Relaxed crystal structures

Na2MnSnTe4 (C2), relaxed in r2SCAN+rVV10:
{"group": "C2", "cell": {"a": 9.514, "b": 9.572, "c": 7.407, "beta": 129.62}, "sites": [["Na", "2a", 0, 0, 0], ["Na", "2b", 0, 0.7971, 0.5], ["Mn", "2a", 0, 0.5867, 0], ["Sn", "2b", 0, 0.3524, 0.5], ["Te", "4c", 0.2167, 0.5173, 0.4612], ["Te", "4c", 0.2257, 0.2302, 0.942]]}

NaMn2AlTe4 (I-42m), relaxed in r2SCAN+rVV10:
{"group": "I-42m", "cell": {"a": 6.637, "c": 11.674}, "sites": [["Al", "2a", 0, 0, 0], ["Na", "2b", 0, 0, 0.5], ["Mn", "4d", 0, 0.5, 0.25], ["Te", "8i", 0.2253, 0.2253, 0.1311]]}

BeMnSiTe4 (I-4), relaxed in r2SCAN+rVV10:
{"group": "I-4", "cell": {"a": 6.091, "c": 10.931}, "sites": [["Mn", "2a", 0, 0, 0], ["Be", "2b", 0, 0, 0.5], ["Si", "2c", 0, 0.5, 0.25], ["Te", "8g", 0.27, 0.2681, 0.1306]]}

SrMnSiTe4 (I-4), relaxed in PBEsol:
{"group": "I-4", "cell": {"a": 7.228, "c": 8.507}, "sites": [["Sr", "2a", 0, 0, 0], ["Mn", "2c", 0, 0.5, 0.25], ["Si", "2b", 0, 0, 0.5], ["Te", "8g", 0.2008, 0.2022, 0.6706]]}

BaMnSiTe4 (I-4), relaxed in r2SCAN+rVV10:
{"group": "I-4", "cell": {"a": 7.46, "c": 8.819}, "sites": [["Ba", "2a", 0, 0, 0], ["Mn", "2c", 0, 0.5, 0.25], ["Si", "2b", 0, 0, 0.5], ["Te", "8g", 0.2002, 0.191, 0.6635]]}

BeMnGeTe4 (I-4), relaxed in r2SCAN+rVV10:
{"group": "I-4", "cell": {"a": 5.972, "c": 11.439}, "sites": [["Mn", "2a", 0, 0, 0], ["Ge", "2b", 0, 0, 0.5], ["Be", "2c", 0, 0.5, 0.25], ["Te", "8g", 0.2609, 0.2567, 0.1422]]}

MnSnTe5 (I-4), relaxed in r2SCAN+rVV10:
{"group": "I-4", "cell": {"a": 8.085, "c": 7.171}, "sites": [["Te", "2a", 0, 0, 0], ["Mn", "2c", 0, 0.5, 0.25], ["Sn", "2d", 0, 0.5, 0.75], ["Te", "8g", 0.1923, 0.3219, 0.0034]]}

BeMnGeTe4 (I-4), relaxed in r2SCAN+rVV10:
{"group": "I-4", "cell": {"a": 6.056, "c": 11.212}, "sites": [["Mn", "2a", 0, 0, 0], ["Be", "2b", 0, 0, 0.5], ["Ge", "2c", 0, 0.5, 0.25], ["Te", "8g", 0.2779, 0.2602, 0.1278]]}
